Relaxed point defects in Zn2TeSe (I-42d)

Each is one defect in a periodic cell, named by the atoms that it adds and removes. Nearby atoms may have rearranged, and its site needn't be the most stable one. Unless it was free, the lattice is the bulk crystal's, which may come from another functional.

One Zn vacancy (Se16Te16Zn31), relaxed in r2SCAN+rVV10:
63
Lattice="-11.7207 0 0 0 -11.7207 0 17.581 17.581 11.7135" pbc="T T T"
Se -8.848 -8.844 0.029
Te -5.852 -5.823 0.022
Se -2.865 -2.877 0.018
Se -8.788 -2.937 0.068
Te 0.023 0.481 0.445
Zn -1.616 -7.455 1.434
Zn -7.495 -7.397 1.364
Zn -4.178 -4.395 1.464
Zn 1.5 -4.395 1.464
Zn -1.616 -1.335 1.495
Zn -4.333 1.465 1.464
Zn -7.495 -1.394 1.564
Te 0.023 2.449 2.483
Se -2.865 -5.914 2.911
Se 2.933 -5.853 2.861
Te -5.852 -2.967 2.906
Te -0.012 -2.871 2.936
Se 2.873 0.054 2.899
Te -5.9 2.943 2.939
Se -3.069 -0.034 2.963
Zn 4.379 1.229 4.329
Zn -1.485 1.257 4.291
Zn -1.461 -4.508 4.358
Zn 4.402 -4.543 4.37
Zn -4.471 -1.377 4.445
Zn 1.568 -1.302 4.378
Zn -4.385 4.523 4.359
Zn 1.737 4.754 4.589
Se -0.004 -0.014 5.819
Te -2.867 2.93 5.793
Se 5.86 5.837 5.837
Se 0.003 5.859 5.849
Se 5.845 0.009 5.894
Te 2.927 2.879 5.855
Te 2.953 8.764 5.87
Te 8.773 8.761 5.87
Zn 1.257 1.458 7.316
Zn 7.234 1.472 7.282
Zn 4.53 4.401 7.311
Zn 10.39 4.389 7.33
Zn 7.117 7.333 7.326
Zn 10.394 10.264 7.289
Zn 1.374 7.319 7.36
Zn 4.533 10.248 7.352
Se 11.705 8.782 8.748
Se 5.863 2.932 8.792
Se 11.721 2.953 8.805
Te 2.993 5.86 8.849
Te 8.787 5.912 8.787
Se 5.857 8.805 8.823
Te 8.813 11.747 8.772
Te 2.912 11.75 8.772
Zn 7.597 4.037 10.053
Zn 13.11 10.168 10.197
Zn 13.196 4.267 10.283
Zn 10.239 7.561 10.313
Zn 7.428 10.093 10.264
Zn 4.399 13.299 10.283
Zn 10.263 13.333 10.272
Zn 4.376 7.534 10.351
Te 11.681 5.848 11.703
Se 14.512 8.824 11.679
Te 17.569 11.661 11.706
